Relaxed crystal structures

BaNiH4 (Cmcm), relaxed in r2SCAN:
{"group": "Cmcm", "cell": {"a": 5.28, "b": 10.798, "c": 4.826}, "sites": [["Ba", "4c", 0, 0.1392, 0.25], ["Ni", "4c", 0, 0.4471, 0.25], ["H", "8f", 0, 0.4211, 0.5737], ["H", "8g", 0.2447, 0.8666, 0.25]]}

Ta3NiH4 (R3c), relaxed in r2SCAN:
{"group": "R3c", "cell": {"a": 7.528, "c": 9.291}, "sites": [["Ni", "6a", 0, 0, 0], ["Ta", "18b", -0.0058, 0.751, 0.2589], ["H", "18b", 0.0055, 0.2616, 0.2572], ["H", "6a", 0, 0, 0.1825]]}

Ta2NiH3 (Cc), relaxed in r2SCAN:
{"group": "Cc", "cell": {"a": 8.205, "b": 6.349, "c": 5.244, "beta": 129.48}, "sites": [["Ni", "4a", 0, -0.0143, 0.25], ["Ta", "4a", 0.1544, 0.6622, 0.1496], ["Ta", "4a", 0.8303, 0.3351, 0.8156], ["H", "4a", 0.8613, 0.622, -0.0212], ["H", "4a", 0.122, 0.3747, 0.2308], ["H", "4a", 0.9081, 0.7842, 0.7147]]}

Ta4NiH5 (F222), relaxed in r2SCAN:
{"group": "F222", "cell": {"a": 4.599, "b": 3.615, "c": 23.032}, "sites": [["Ni", "4a", 0, 0, 0], ["Ta", "8g", 0, 0, 0.4102], ["Ta", "8g", 0, 0, 0.1964], ["H", "4c", 0.25, 0.25, 0.25], ["H", "8h", 0.25, 0.25, 0.1428], ["H", "8h", 0.25, 0.25, 0.0324]]}

Ta4NiH5 (Pbcm), relaxed in r2SCAN:
{"group": "Pbcm", "cell": {"a": 16.865, "b": 4.684, "c": 4.782}, "sites": [["Ta", "4d", 0.0605, -0.0114, 0.25], ["Ta", "4d", 0.1714, 0.5011, 0.25], ["Ta", "4d", 0.2766, 0.0066, 0.25], ["Ta", "4d", 0.3797, 0.5336, 0.25], ["Ni", "4d", 0.4625, 0.0321, 0.25], ["H", "4c", 0.999, 0.25, 0], ["H", "4c", 0.1154, 0.25, 0], ["H", "4c", 0.776, 0.25, 0], ["H", "4c", 0.3342, 0.25, 0], ["H", "4c", 0.5367, 0.25, 0]]}

Ta2NiH3 (Pna21), relaxed in r2SCAN:
{"group": "Pna2_1", "cell": {"a": 5.249, "b": 6.377, "c": 6.3}, "sites": [["Ni", "4a", 0.2466, 0.7318, 0.003], ["Ta", "4a", 0.0015, 0.4157, 0.1559], ["Ta", "4a", 0.9975, 0.0856, 0.8339], ["H", "4a", 0.1278, 0.3711, 0.8629], ["H", "4a", 0.1192, 0.1274, 0.1288], ["H", "4a", 0.812, 0.5405, 0.9076]]}

Ta2NiH3 (Fd-3m), relaxed in r2SCAN:
{"group": "Fd-3m", "origin": 2, "cell": {"a": 12.036}, "sites": [["Ta", "48f", 0.3234, 0.125, 0.125], ["Ta", "16d", 0.5, 0.5, 0.5], ["Ni", "32e", 0.2985, 0.2985, 0.2985], ["H", "96g", 0.2766, 0.2766, 0.1491]]}
